Relaxed crystal structures

MoS2 (P-3m1), relaxed in r2SCAN+D4:
{"group": "P-3m1", "cell": {"a": 3.22, "c": 6}, "sites": [["Mo", "1a", 0, 0, 0], ["S", "2d", "1/3", "2/3", 0.2573]]}

ScI2 (P-3m1), relaxed in r2SCAN+D4:
{"group": "P-3m1", "cell": {"a": 4.118, "c": 7.075}, "sites": [["Sc", "1a", 0, 0, 0], ["I", "2d", "1/3", "2/3", 0.2489]]}

LuI2 (P-3m1), relaxed in r2SCAN+D4:
{"group": "P-3m1", "cell": {"a": 4.052, "c": 7.302}, "sites": [["Lu", "1a", 0, 0, 0], ["I", "2d", "1/3", "2/3", 0.2574]]}

LaI2 (P-3m1), relaxed in r2SCAN+D4:
{"group": "P-3m1", "cell": {"a": 4.312, "c": 7.607}, "sites": [["La", "1a", 0, 0, 0], ["I", "2d", "1/3", "2/3", 0.2729]]}

LaBr2 (P-3m1), relaxed in r2SCAN+D4:
{"group": "P-3m1", "cell": {"a": 4.09, "c": 6.962}, "sites": [["La", "1a", 0, 0, 0], ["Br", "2d", "1/3", "2/3", 0.2741]]}

ScBr2 (P-3m1), relaxed in r2SCAN+D4:
{"group": "P-3m1", "cell": {"a": 3.746, "c": 6.564}, "sites": [["Sc", "1a", 0, 0, 0], ["Br", "2d", "1/3", "2/3", 0.2517]]}

YI2 (P-3m1), relaxed in r2SCAN+rVV10:
{"group": "P-3m1", "cell": {"a": 4.118, "c": 7.297}, "sites": [["Y", "1a", 0, 0, 0], ["I", "2d", "1/3", "2/3", 0.2664]]}
